Relaxed crystal structures

Lu3Ni2B2N3 (I4/mmm), relaxed in r2SCAN:
{"group": "I4/mmm", "cell": {"a": 3.381, "c": 19.75}, "sites": [["Lu", "2a", 0, 0, 0], ["Lu", "4e", 0, 0, 0.3781], ["Ni", "4d", 0, 0.5, 0.25], ["B", "4e", 0, 0, 0.1882], ["N", "2b", 0, 0, 0.5], ["N", "4e", 0, 0, 0.1141]]}

LuNiBN (P4/nmm), relaxed in r2SCAN:
{"group": "P4/nmm", "origin": 2, "cell": {"a": 3.4, "c": 7.439}, "sites": [["Lu", "2c", 0.25, 0.25, 0.6666], ["Ni", "2a", 0.75, 0.25, 0], ["B", "2c", 0.25, 0.25, 0.1642], ["N", "2c", 0.25, 0.25, 0.3611]]}

Lu4N3 (Pm-3m), relaxed in r2SCAN:
{"group": "Pm-3m", "cell": {"a": 4.735}, "sites": [["Lu", "1a", 0, 0, 0], ["Lu", "3c", 0, 0.5, 0.5], ["N", "3d", 0.5, 0, 0]]}

Lu3N2 (R-3m), relaxed in r2SCAN:
{"group": "R-3m", "cell": {"a": 3.372, "c": 25.174}, "sites": [["Lu", "3a", 0, 0, 0], ["Lu", "6c", 0, 0, 0.2277], ["N", "6c", 0, 0, 0.3886]]}

Lu3B2N4 (Immm), relaxed in r2SCAN:
{"group": "Immm", "cell": {"a": 3.267, "b": 5.954, "c": 10.295}, "sites": [["Lu", "2c", 0.5, 0.5, 0], ["Lu", "4j", 0.5, 0, 0.2015], ["B", "4g", 0, 0.1435, 0], ["N", "8l", 0, 0.2619, 0.1245]]}

Lu2B2N (R-3m), relaxed in r2SCAN:
{"group": "R-3m", "cell": {"a": 3.266, "c": 19.416}, "sites": [["Lu", "6c", 0, 0, 0.4033], ["B", "6c", 0, 0, 0.168], ["N", "3a", 0, 0, 0]]}

Lu2BN (Cmcm), relaxed in PBE:
{"group": "Cmcm", "cell": {"a": 3.487, "b": 20.053, "c": 3.298}, "sites": [["Lu", "4c", 0, 0.0727, 0.25], ["Lu", "4c", 0, 0.3062, 0.25], ["B", "4c", 0, 0.4792, 0.25], ["N", "4c", 0, 0.1902, 0.25]]}

Lu3B2N2 (R-3m), relaxed in r2SCAN:
{"group": "R-3m", "cell": {"a": 3.289, "c": 27.639}, "sites": [["Lu", "3a", 0, 0, 0], ["Lu", "6c", 0, 0, 0.4319], ["B", "6c", 0, 0, 0.1658], ["N", "6c", 0, 0, 0.2834]]}

LuBN (Cmcm), relaxed in PBE:
{"group": "Cmcm", "cell": {"a": 3.409, "b": 11.84, "c": 3.283}, "sites": [["Lu", "4c", 0, 0.1432, 0.25], ["B", "4c", 0, 0.4644, 0.25], ["N", "4c", 0, 0.3373, 0.25]]}

Lu3B2N3 (Cmmm), relaxed in r2SCAN:
{"group": "Cmmm", "cell": {"a": 3.289, "b": 16.61, "c": 3.377}, "sites": [["Lu", "2a", 0, 0, 0], ["Lu", "4j", 0, 0.3538, 0.5], ["B", "4i", 0, 0.2253, 0], ["N", "2c", 0.5, 0, 0.5], ["N", "4i", 0, 0.1352, 0]]}

Lu2BN2 (Cmcm), relaxed in r2SCAN:
{"group": "Cmcm", "cell": {"a": 3.369, "b": 21.319, "c": 3.304}, "sites": [["Lu", "4c", 0, 0.0808, 0.25], ["Lu", "4c", 0, 0.305, 0.25], ["B", "4c", 0, 0.4807, 0.25], ["N", "4c", 0, 0.1936, 0.25], ["N", "4c", 0, 0.4104, 0.25]]}
